Relaxed structures from a DFT study of Rh on Mo's site at the 1/2⟨111⟩ screw dislocation in Mo (Im-3m)

They can include metastable forms and reference structures, such as a clean host or a free molecule. Learned potentials proposed many of the starting structures, and made any amorphous part.

The defect in the dipole's cell (Mo692Rh), relaxed in PBEsol with the first 510 atoms held:
693
Lattice="26.8772 -24.396 1.3538 26.8772 24.396 -1.3538 0 0 8.1315" pbc="T T T"
Mo 27.551 21.079 -1.038
Mo 37.763 12.198 -0.619
Mo 18.612 9.994 -0.378
Mo 33.944 9.976 -0.445
Mo 33.944 14.419 -0.445
Mo 18.619 5.584 -0.28
Mo 22.465 7.778 -0.258
Mo 30.125 7.75 -0.296
Mo 26.304 9.98 -0.275
Mo 22.466 12.197 -0.3
Mo 30.128 12.197 -0.337
Mo 26.304 14.414 -0.275
Mo 22.464 16.616 -0.258
Mo 30.125 16.645 -0.294
Mo 30.104 3.303 -0.164
Mo 26.291 5.543 -0.197
Mo 26.291 18.851 -0.195
Mo 30.104 21.093 -0.162
Mo 18.591 1.157 -0.052
Mo 9.552 3.385 -0.087
Mo 22.445 3.35 -0.132
Mo 26.25 1.105 -0.048
Mo 26.25 23.29 -0.046
Mo 9.573 7.785 0.066
Mo 18.54 -3.298 0.217
Mo 14.756 -1.093 0.219
Mo 40.31 7.77 0.152
Mo 13.46 5.582 0.335
Mo 13.452 9.99 0.295
Mo 36.489 9.981 0.348
Mo 36.489 14.414 0.348
Mo 4.481 -1.073 0.375
Mo 50.574 -1.123 0.409
Mo 14.707 -5.544 0.492
Mo 8.275 1.167 0.533
Mo 17.328 7.789 0.514
Mo 32.672 7.75 0.537
Mo 32.672 12.197 0.495
Mo 32.671 16.646 0.538
Mo 4.43 3.369 0.609
Mo 21.183 9.991 0.593
Mo 28.854 9.975 0.601
Mo 25.027 12.197 0.622
Mo 21.183 14.403 0.593
Mo 28.854 14.42 0.602
Mo 10.887 -7.77 0.749
Mo 13.476 1.164 0.683
Mo 17.332 3.379 0.684
Mo 28.844 5.531 0.683
Mo 46.68 5.524 0.719
Mo 21.181 5.573 0.682
Mo 25.023 7.767 0.661
Mo 25.022 16.627 0.661
Mo 28.843 18.864 0.685
Mo 10.882 -3.336 0.824
Mo 28.804 1.088 0.845
Mo 24.998 3.333 0.777
Mo 8.274 5.585 0.841
Mo 24.997 21.062 0.779
Mo 24.946 -1.106 0.948
Mo 21.143 1.14 0.86
Mo 42.856 7.758 0.922
Mo 7.066 -5.528 0.996
Mo 17.288 -1.068 1.019
Mo 24.905 -18.852 1.096
Mo 24.905 -5.544 1.097
Mo 21.092 -3.304 1.065
Mo 12.16 3.405 1.129
Mo 12.16 7.783 1.13
Mo 39.037 9.986 1.128
Mo 32.578 -18.811 1.182
Mo 21.071 -16.646 1.194
Mo 28.732 -16.617 1.158
Mo 24.893 -14.415 1.175
Mo 21.069 -12.198 1.237
Mo 28.731 -12.198 1.2
Mo 24.893 -9.98 1.175
Mo 21.071 -7.75 1.196
Mo 28.732 -7.779 1.159
Mo 7.031 -1.067 1.238
Mo 17.253 -14.42 1.345
Mo 32.585 -14.402 1.279
Mo 17.252 -9.977 1.346
Mo 17.254 -5.528 1.26
Mo 35.217 7.758 1.334
Mo 16.033 9.992 1.327
Mo 35.216 12.198 1.302
Mo 35.217 16.638 1.335
Mo 13.438 -3.337 1.432
Mo 3.176 1.141 1.397
Mo 49.269 1.088 1.41
Mo 16.046 5.584 1.418
Mo 31.4 9.973 1.448
Mo 31.4 14.422 1.449
Mo 13.434 -12.198 1.52
Mo 13.433 -7.771 1.506
Mo 31.394 5.524 1.536
Mo 19.9 7.787 1.502
Mo 23.747 9.985 1.53
Mo 19.897 12.197 1.456
Mo 27.58 12.197 1.513
Mo 23.747 14.409 1.53
Mo 31.394 18.871 1.538
Mo 10.846 1.166 1.581
Mo 6.988 3.379 1.576
Mo 19.891 3.368 1.649
Mo 23.737 5.558 1.61
Mo 27.576 7.757 1.552
Mo 27.576 16.637 1.553
Mo 23.736 18.836 1.611
Mo 16.045 1.166 1.726
Mo 27.551 3.316 1.671
Mo 27.551 21.079 1.672
Mo 27.5 -23.273 1.845
Mo 9.613 -5.544 1.763
Mo 27.5 -1.123 1.845
Mo 23.697 1.122 1.766
Mo 23.645 -21.079 1.938
Mo 23.645 -3.317 1.94
Mo 19.838 -1.074 1.882
Mo 10.861 5.582 1.923
Mo 41.585 9.981 1.909
Mo 27.46 -18.837 2
Mo 27.46 -5.559 2.001
Mo 5.78 -3.297 2.04
Mo 9.564 -1.092 2.039
Mo 23.621 -16.638 2.058
Mo 31.297 -16.608 2.109
Mo 27.449 -14.409 2.081
Mo 23.616 -12.198 2.098
Mo 27.449 -9.986 2.081
Mo 23.62 -7.758 2.059
Mo 19.802 -5.525 2.075
Mo 15.989 -3.308 2.129
Mo 37.763 7.77 2.105
Mo 37.763 12.198 2.091
Mo 19.796 -14.423 2.162
Mo 31.3 -12.198 2.155
Mo 19.796 -9.974 2.163
Mo 1.927 -1.089 2.201
Mo 14.747 7.785 2.193
Mo 35.164 -14.403 2.285
Mo 15.981 -12.198 2.309
Mo 15.98 -7.759 2.277
Mo 51.823 1.105 2.303
Mo 5.729 1.157 2.31
Mo 14.768 3.384 2.347
Mo 18.612 9.994 2.332
Mo 33.944 9.976 2.265
Mo 33.944 14.419 2.266
Mo 47.969 3.303 2.419
Mo 18.619 5.584 2.431
Mo 30.125 7.75 2.415
Mo 26.304 9.98 2.436
Mo 22.466 12.197 2.411
Mo 30.128 12.197 2.373
Mo 26.304 14.414 2.436
Mo 30.125 16.645 2.417
Mo 12.16 -9.986 2.483
Mo 12.16 -5.555 2.483
Mo 12.159 -1.109 2.486
Mo 30.104 3.303 2.546
Mo 26.291 5.543 2.514
Mo 22.465 7.778 2.452
Mo 22.464 16.616 2.452
Mo 26.291 18.851 2.515
Mo 30.104 21.093 2.549
Mo 9.552 3.385 2.624
Mo 22.445 3.35 2.579
Mo 26.25 1.105 2.663
Mo 18.591 1.157 2.659
Mo 26.25 23.29 2.665
Mo 26.199 -21.062 2.832
Mo 8.331 -3.307 2.838
Mo 26.198 -3.333 2.834
Mo 22.392 -1.089 2.766
Mo 9.573 7.785 2.777
Mo 22.353 -18.865 2.926
Mo 30.016 -18.822 2.929
Mo 26.174 -16.628 2.949
Mo 26.174 -7.768 2.95
Mo 22.352 -5.531 2.928
Mo 18.54 -3.298 2.928
Mo 14.756 -1.093 2.93
Mo 40.31 7.77 2.862
Mo 22.342 -14.42 3.009
Mo 30.013 -14.404 3.018
Mo 26.17 -12.198 2.989
Mo 22.342 -9.975 3.01
Mo 30.013 -9.992 3.018
Mo 13.46 5.582 3.046
Mo 13.452 9.99 3.005
Mo 18.525 -16.647 3.072
Mo 33.869 -16.606 3.099
Mo 18.525 -12.198 3.116
Mo 18.525 -7.75 3.074
Mo 4.481 -1.073 3.086
Mo 50.574 -1.123 3.12
Mo 36.489 9.981 3.058
Mo 36.489 14.414 3.059
Mo 14.707 -5.544 3.203
Mo 8.275 1.167 3.243
Mo 17.328 7.789 3.224
Mo 32.672 7.75 3.247
Mo 32.672 12.197 3.205
Mo 32.671 16.646 3.249
Mo 37.745 -14.406 3.317
Mo 14.708 -9.982 3.263
Mo 4.43 3.369 3.32
Mo 21.183 9.991 3.303
Mo 28.854 9.975 3.312
Mo 25.027 12.197 3.332
Mo 21.183 14.403 3.303
Mo 28.854 14.42 3.313
Mo 13.476 1.164 3.394
Mo 17.332 3.379 3.394
Mo 28.844 5.531 3.393
Mo 46.68 5.524 3.429
Mo 21.181 5.573 3.393
Mo 25.023 7.767 3.371
Mo 25.022 16.627 3.372
Mo 28.844 18.864 3.396
Mo 10.887 -7.77 3.459
Mo 10.882 -3.336 3.535
Mo 24.998 3.333 3.488
Mo 24.997 21.062 3.489
Mo 21.143 1.14 3.571
Mo 28.804 1.088 3.556
Mo 8.274 5.585 3.552
Mo 42.856 7.758 3.633
Mo 28.753 -21.045 3.743
Mo 7.066 -5.528 3.707
Mo 17.288 -1.068 3.73
Mo 24.946 -1.106 3.658
Mo 24.905 -18.852 3.806
Mo 24.905 -5.544 3.808
Mo 21.092 -3.304 3.775
Mo 12.16 3.405 3.839
Mo 12.16 7.783 3.84
Mo 39.037 9.986 3.839
Mo 32.578 -18.811 3.893
Mo 21.071 -16.646 3.905
Mo 28.732 -16.617 3.869
Mo 24.893 -14.415 3.885
Mo 21.069 -12.198 3.948
Mo 28.731 -12.198 3.911
Mo 24.893 -9.98 3.886
Mo 21.071 -7.75 3.906
Mo 28.732 -7.779 3.869
Mo 7.031 -1.067 3.949
Mo 32.585 -14.402 3.989
Mo 17.254 -5.528 3.97
Mo 35.217 7.758 4.045
Mo 16.033 9.992 4.037
Mo 35.216 12.198 4.013
Mo 35.217 16.638 4.045
Mo 17.253 -14.42 4.055
Mo 17.253 -9.977 4.056
Mo 13.438 -3.337 4.143
Mo 3.176 1.141 4.108
Mo 49.269 1.088 4.12
Mo 16.046 5.584 4.129
Mo 13.434 -12.198 4.23
Mo 13.433 -7.771 4.217
Mo 31.394 5.524 4.246
Mo 19.9 7.787 4.213
Mo 23.747 9.985 4.24
Mo 31.4 9.973 4.158
Mo 19.897 12.197 4.166
Mo 27.58 12.197 4.223
Mo 23.747 14.409 4.24
Mo 31.4 14.422 4.159
Mo 31.394 18.871 4.248
Mo 10.846 1.166 4.292
Mo 6.988 3.379 4.286
Mo 23.737 5.558 4.321
Mo 27.576 7.757 4.262
Mo 27.576 16.637 4.264
Mo 23.736 18.836 4.321
Mo 16.045 1.166 4.437
Mo 27.551 3.316 4.381
Mo 19.891 3.368 4.359
Mo 27.551 21.079 4.383
Mo 9.613 -5.544 4.473
Mo 23.697 1.122 4.476
Mo 27.5 -23.273 4.556
Mo 23.645 -21.079 4.649
Mo 19.838 -1.074 4.593
Mo 27.5 -1.123 4.556
Mo 10.861 5.582 4.634
Mo 41.585 9.981 4.619
Mo 27.46 -18.837 4.71
Mo 27.46 -5.559 4.711
Mo 23.645 -3.317 4.651
Mo 9.564 -1.092 4.749
Mo 23.621 -16.638 4.768
Mo 31.297 -16.608 4.82
Mo 27.449 -14.409 4.792
Mo 23.616 -12.198 4.809
Mo 27.449 -9.986 4.792
Mo 23.62 -7.758 4.77
Mo 19.802 -5.525 4.785
Mo 5.78 -3.298 4.751
Mo 15.989 -3.308 4.839
Mo 37.763 7.77 4.815
Mo 37.763 12.198 4.802
Mo 19.796 -14.423 4.873
Mo 31.3 -12.198 4.865
Mo 19.796 -9.974 4.874
Mo 1.927 -1.089 4.911
Mo 14.747 7.785 4.903
Mo 35.164 -14.403 4.996
Mo 15.981 -12.198 5.019
Mo 15.98 -7.759 4.987
Mo 51.823 1.105 5.013
Mo 5.729 1.157 5.021
Mo 18.612 9.994 5.043
Mo 33.944 9.976 4.976
Mo 33.944 14.419 4.976
Mo 47.969 3.303 5.129
Mo 14.768 3.384 5.058
Mo 18.619 5.584 5.141
Mo 30.125 7.75 5.125
Mo 26.304 9.98 5.146
Mo 22.466 12.197 5.121
Mo 30.128 12.197 5.084
Mo 26.304 14.414 5.146
Mo 30.125 16.645 5.127
Mo 12.16 -9.986 5.193
Mo 12.16 -5.555 5.193
Mo 12.159 -1.109 5.196
Mo 26.291 5.543 5.224
Mo 22.465 7.778 5.163
Mo 22.464 16.616 5.163
Mo 26.291 18.851 5.226
Mo 30.104 3.303 5.257
Mo 9.552 3.385 5.334
Mo 22.445 3.35 5.289
Mo 30.104 21.093 5.259
Mo 26.25 1.105 5.373
Mo 18.591 1.157 5.369
Mo 26.25 23.29 5.375
Mo 26.199 -21.062 5.543
Mo 8.331 -3.307 5.549
Mo 26.198 -3.333 5.544
Mo 22.392 -1.089 5.476
Mo 9.573 7.785 5.487
Mo 22.353 -18.865 5.636
Mo 30.016 -18.822 5.64
Mo 22.352 -5.531 5.639
Mo 18.54 -3.298 5.638
Mo 14.756 -1.093 5.64
Mo 40.31 7.77 5.573
Mo 26.174 -16.628 5.66
Mo 22.342 -14.42 5.719
Mo 30.013 -14.404 5.729
Mo 26.17 -12.198 5.7
Mo 22.342 -9.975 5.72
Mo 30.013 -9.992 5.729
Mo 26.174 -7.768 5.661
Mo 13.452 9.99 5.716
Mo 18.525 -16.647 5.783
Mo 33.869 -16.606 5.809
Mo 18.525 -12.198 5.827
Mo 18.525 -7.75 5.785
Mo 4.481 -1.073 5.796
Mo 50.574 -1.123 5.83
Mo 13.46 5.582 5.756
Mo 36.489 9.981 5.769
Mo 36.489 14.414 5.769
Mo 14.707 -5.544 5.913
Mo 17.328 7.789 5.935
Mo 32.672 12.197 5.916
Mo 37.745 -14.406 6.027
Mo 14.708 -9.982 5.973
Mo 8.275 1.167 5.954
Mo 4.43 3.369 6.03
Mo 32.672 7.75 5.958
Mo 21.183 9.991 6.014
Mo 28.854 9.975 6.022
Mo 25.027 12.197 6.043
Mo 21.183 14.403 6.014
Mo 28.854 14.42 6.024
Mo 32.671 16.646 5.96
Mo 13.476 1.164 6.105
Mo 17.332 3.379 6.105
Mo 28.844 5.531 6.104
Mo 46.68 5.524 6.14
Mo 21.181 5.573 6.103
Mo 25.023 7.767 6.082
Mo 25.022 16.627 6.083
Mo 28.844 18.864 6.107
Mo 10.887 -7.77 6.17
Mo 10.882 -3.336 6.245
Mo 24.998 3.333 6.198
Mo 24.997 21.062 6.2
Mo 21.143 1.14 6.281
Mo 28.804 1.088 6.266
Mo 8.274 5.585 6.262
Mo 42.856 7.758 6.343
Mo 7.066 -5.528 6.417
Mo 17.288 -1.068 6.44
Mo 24.946 -1.106 6.369
Mo 28.753 -21.045 6.454
Mo 24.905 -18.852 6.517
Mo 24.905 -5.544 6.518
Mo 21.092 -3.304 6.486
Mo 39.037 9.986 6.549
Mo 32.578 -18.811 6.603
Mo 21.071 -16.646 6.615
Mo 28.732 -16.617 6.579
Mo 24.893 -14.415 6.596
Mo 28.731 -12.198 6.621
Mo 24.893 -9.98 6.596
Mo 21.071 -7.75 6.617
Mo 28.732 -7.779 6.58
Mo 12.16 3.405 6.55
Mo 12.16 7.783 6.551
Mo 32.585 -14.402 6.7
Mo 21.069 -12.198 6.658
Mo 17.254 -5.528 6.681
Mo 7.031 -1.067 6.659
Mo 16.033 9.992 6.748
Mo 35.216 12.198 6.724
Mo 17.253 -14.42 6.766
Mo 17.253 -9.977 6.767
Mo 3.176 1.141 6.819
Mo 49.269 1.088 6.83
Mo 16.046 5.584 6.839
Mo 35.217 7.758 6.756
Mo 35.217 16.638 6.756
Mo 13.434 -12.198 6.941
Mo 13.433 -7.771 6.927
Mo 13.438 -3.337 6.854
Mo 19.9 7.787 6.924
Mo 31.4 9.973 6.869
Mo 19.897 12.197 6.877
Mo 27.58 12.197 6.934
Mo 31.4 14.422 6.87
Mo 10.846 1.166 7.003
Mo 6.988 3.379 6.997
Mo 31.394 5.524 6.957
Mo 23.737 5.558 7.032
Mo 27.576 7.757 6.973
Mo 23.747 9.985 6.951
Mo 23.747 14.409 6.951
Mo 27.576 16.637 6.974
Mo 23.736 18.836 7.032
Mo 31.394 18.871 6.959
Mo 16.045 1.166 7.148
Mo 27.551 3.316 7.092
Mo 19.891 3.368 7.07
Mo 9.613 -5.544 7.184
Mo 23.697 1.122 7.187
Mo 27.5 -23.273 7.266
Mo 19.838 -1.074 7.304
Mo 27.5 -1.123 7.266
Mo 10.861 5.582 7.345
Mo 41.585 9.981 7.329
Mo 23.645 -21.079 7.359
Mo 27.46 -18.837 7.421
Mo 27.46 -5.559 7.421
Mo 23.645 -3.317 7.361
Mo 23.621 -16.638 7.479
Mo 31.297 -16.608 7.53
Mo 27.449 -14.409 7.502
Mo 23.616 -12.198 7.519
Mo 27.449 -9.986 7.502
Mo 23.62 -7.758 7.48
Mo 19.802 -5.525 7.496
Mo 5.78 -3.297 7.462
Mo 15.989 -3.308 7.55
Mo 9.564 -1.092 7.46
Mo 37.763 7.77 7.526
Mo 19.796 -14.423 7.583
Mo 31.3 -12.198 7.575
Mo 19.796 -9.974 7.584
Mo 1.927 -1.089 7.622
Mo 14.747 7.785 7.614
Mo 35.164 -14.403 7.705
Mo 15.981 -12.198 7.729
Mo 15.98 -7.759 7.698
Mo 51.823 1.105 7.724
Mo 5.729 1.157 7.732
Mo 47.969 3.303 7.84
Mo 14.768 3.384 7.769
Mo 12.16 -9.986 7.904
Mo 12.16 -5.555 7.904
Mo 12.159 -1.109 7.907
Mo 22.392 -1.089 8.187
Mo 26.199 -21.062 8.253
Mo 22.353 -18.865 8.346
Mo 22.352 -5.531 8.349
Mo 8.33 -3.307 8.26
Mo 26.198 -3.333 8.254
Mo 30.016 -18.822 8.35
Mo 26.174 -16.628 8.37
Mo 22.342 -14.42 8.429
Mo 30.013 -14.404 8.439
Mo 26.17 -12.198 8.41
Mo 22.342 -9.975 8.43
Mo 30.013 -9.992 8.439
Mo 26.174 -7.768 8.371
Mo 18.525 -16.647 8.493
Mo 33.869 -16.606 8.519
Mo 18.525 -12.198 8.537
Mo 18.525 -7.75 8.495
Mo 37.745 -14.406 8.737
Mo 14.708 -9.982 8.684
Mo 28.753 -21.045 9.164
Mo 14.743 12.195 -0.546
Mo 18.615 14.402 -0.366
Mo 44.133 5.531 -0.072
Mo 40.31 3.333 0.129
Mo 46.751 -3.365 0.352
Mo 36.488 5.548 0.385
Mo 37.731 -5.662 0.547
Mo 36.48 1.11 0.486
Mo 17.324 12.196 0.472
Mo 37.742 -9.998 0.597
Mo 42.883 -1.137 0.602
Mo 46.706 1.075 0.575
Mo 32.659 3.3 0.641
Mo 21.175 18.824 0.707
Mo 32.629 -1.154 0.85
Mo 42.863 3.317 0.848
Mo 41.629 -7.797 0.858
Mo 36.495 -3.386 1.043
Mo 28.761 -3.349 1.012
Mo 32.586 -5.583 1.124
Mo 45.485 -5.583 1.124
Mo 39.035 1.118 1.124
Mo 39.037 5.555 1.128
Mo 41.602 -3.37 1.199
Mo 49.313 -3.349 1.242
Mo 32.581 -9.995 1.265
Mo 16.039 14.4 1.34
Mo 36.453 -12.201 1.445
Mo 36.438 -7.806 1.399
Mo 45.442 -1.153 1.401
Mo 35.21 3.316 1.41
Mo 19.902 16.609 1.519
Mo 45.414 3.3 1.613
Mo 40.333 -9.997 1.655
Mo 40.329 -5.606 1.697
Mo 35.179 -1.147 1.655
Mo 31.367 1.075 1.68
Mo 41.588 1.102 1.771
Mo 44.207 -7.791 1.895
Mo 31.328 -3.364 1.9
Mo 41.585 5.547 1.873
Mo 31.294 -7.786 2.089
Mo 35.153 -5.585 2.118
Mo 37.759 3.339 2.134
Mo 44.198 -3.378 2.157
Mo 14.743 12.195 2.164
Mo 35.158 -9.994 2.269
Mo 37.711 -1.064 2.282
Mo 48.008 -1.14 2.252
Mo 33.94 5.531 2.33
Mo 18.615 14.401 2.343
Mo 39.036 -12.201 2.481
Mo 39.04 -7.797 2.482
Mo 39.012 -3.392 2.45
Mo 33.924 1.079 2.475
Mo 44.148 1.083 2.491
Mo 44.133 5.531 2.638
Mo 30.065 -1.14 2.711
Mo 40.32 -1.095 2.711
Mo 42.918 -5.584 2.836
Mo 33.888 -3.375 2.796
Mo 40.311 3.335 2.836
Mo 30.022 -5.571 2.902
Mo 33.874 -12.198 3.137
Mo 33.862 -7.791 3.067
Mo 46.75 -3.365 3.062
Mo 36.489 5.546 3.095
Mo 37.743 -5.587 3.237
Mo 36.476 1.115 3.197
Mo 17.323 12.197 3.183
Mo 37.741 -9.996 3.307
Mo 42.898 -1.136 3.309
Mo 46.707 1.075 3.285
Mo 32.658 3.301 3.352
Mo 21.174 18.824 3.418
Mo 41.623 -7.783 3.563
Mo 32.626 -1.15 3.562
Mo 42.863 3.315 3.558
Mo 28.761 -3.349 3.722
Mo 32.585 -5.582 3.834
Mo 45.488 -5.582 3.837
Mo 36.433 -3.366 3.764
Mo 39.036 1.148 3.844
Mo 39.037 5.556 3.84
Mo 41.639 -3.369 3.896
Mo 32.581 -9.994 3.976
Mo 49.313 -3.349 3.953
Mo 16.038 14.402 4.048
Mo 36.45 -7.782 4.106
Mo 45.448 -1.15 4.113
Mo 35.21 3.315 4.122
Mo 36.454 -12.2 4.155
Mo 19.902 16.609 4.231
Mo 45.415 3.301 4.325
Mo 40.332 -9.995 4.364
Mo 40.329 -5.587 4.424
Mo 35.176 -1.136 4.367
Mo 31.367 1.075 4.391
Mo 41.597 1.115 4.486
Mo 44.211 -7.791 4.604
Mo 31.324 -3.364 4.612
Mo 41.585 5.547 4.584
Mo 31.294 -7.786 4.8
Mo 35.156 -5.582 4.832
Mo 37.761 3.334 4.848
Mo 44.186 -3.376 4.875
Mo 14.744 12.194 4.874
Mo 35.158 -9.995 4.978
Mo 37.745 -1.087 4.988
Mo 48.009 -1.14 4.963
Mo 33.94 5.531 5.04
Mo 18.616 14.4 5.054
Mo 39.037 -12.201 5.192
Mo 39.032 -7.796 5.185
Mo 39.062 -3.381 5.177
Mo 33.925 1.083 5.187
Mo 44.149 1.079 5.203
Mo 44.133 5.532 5.348
Mo 30.065 -1.14 5.422
Mo 40.361 -1.058 5.416
Mo 42.92 -5.585 5.549
Mo 33.875 -3.376 5.514
Mo 30.021 -5.571 5.613
Mo 40.314 3.339 5.55
Mo 33.873 -12.199 5.848
Mo 33.866 -7.789 5.775
Mo 46.746 -3.365 5.774
Mo 36.489 5.547 5.806
Mo 36.484 1.103 5.912
Mo 17.323 12.197 5.894
Mo 37.74 -9.996 6.016
Mo 37.746 -5.601 5.965
Mo 42.896 -1.147 6.021
Mo 46.707 1.075 5.996
Mo 32.659 3.3 6.063
Mo 21.175 18.824 6.128
Mo 41.635 -7.806 6.269
Mo 32.632 -1.153 6.274
Mo 42.863 3.316 6.27
Mo 28.76 -3.349 6.433
Mo 32.589 -5.583 6.547
Mo 45.488 -5.583 6.548
Mo 36.472 -3.366 6.457
Mo 41.574 -3.387 6.618
Mo 39.037 1.12 6.566
Mo 39.036 5.555 6.551
Mo 32.582 -9.994 6.686
Mo 49.313 -3.349 6.663
Mo 36.444 -7.796 6.811
Mo 45.444 -1.154 6.825
Mo 35.211 3.316 6.832
Mo 16.039 14.399 6.76
Mo 36.453 -12.2 6.866
Mo 19.901 16.608 6.941
Mo 45.414 3.3 7.036
Mo 40.332 -9.997 7.073
Mo 40.344 -5.66 7.116
Mo 35.19 -1.137 7.075
Mo 31.367 1.075 7.101
Mo 41.592 1.11 7.199
Mo 44.209 -7.792 7.315
Mo 31.323 -3.364 7.322
Mo 41.586 5.548 7.295
Mo 31.295 -7.786 7.51
Mo 35.16 -5.591 7.542
Mo 44.166 -3.379 7.58
Mo 37.763 3.332 7.555
Mo 35.157 -9.997 7.689
Mo 37.77 -1.143 7.667
Mo 48.007 -1.139 7.674
Mo 33.94 5.53 7.75
Mo 39.037 -12.202 7.902
Mo 39.037 -7.809 7.899
Rh 39.027 -3.523 7.88
Mo 33.928 1.076 7.899
Mo 44.145 1.076 7.91
Mo 30.067 -1.139 8.132
Mo 33.908 -3.378 8.222
Mo 40.296 -1.146 8.165
Mo 30.021 -5.572 8.323
Mo 42.915 -5.592 8.256
Mo 33.865 -7.791 8.486
Mo 33.874 -12.199 8.558
